Relaxed surfaces of Ta2Be3N4 (P63/mmc)

Miller indices refer to the conventional cell with roughly a = 5.8 Å, c = 10.5 Å. A slab's termination, or an adsorbate's site, needn't be the most stable one. Unless it was free, the lattice is the bulk crystal's, which may come from another functional.

A (0001) slab (12 Be, 16 N and 8 Ta atoms), relaxed in r2SCAN:
36
Lattice="5.8776 0 0 -2.9388 5.0902 0 0 0 24.0392" pbc="T T F"
Be 1.431 0.826 7.607
Be 4.446 0.826 7.607
Be 2.939 3.437 7.607
N 2.939 1.697 7.854
N 0 1.601 8.04
N -1.553 4.29 8.04
N 1.553 4.29 8.04
Ta -1.418 2.575 9.421
Ta 1.418 2.575 9.421
Ta 0 5.031 9.421
Ta 0 0 9.518
N 2.939 1.697 10.813
N 0 1.658 10.899
N -1.503 4.261 10.899
N 1.503 4.261 10.899
Be 1.574 0.909 11.456
Be 4.303 0.909 11.456
Be 2.939 3.272 11.456
Be 0 1.818 12.584
Be -1.365 4.181 12.584
Be 1.365 4.181 12.584
N 1.436 0.829 13.141
N 4.442 0.829 13.141
N 2.939 3.432 13.141
N 0 3.393 13.226
Ta 0 0 14.521
Ta 2.939 0.059 14.619
Ta 1.521 2.516 14.619
Ta 4.357 2.516 14.619
N 1.386 0.8 15.999
N 4.491 0.8 15.999
N 2.939 3.489 15.999
N 0 3.393 16.185
Be 0 1.653 16.432
Be -1.507 4.264 16.432
Be 1.507 4.264 16.432
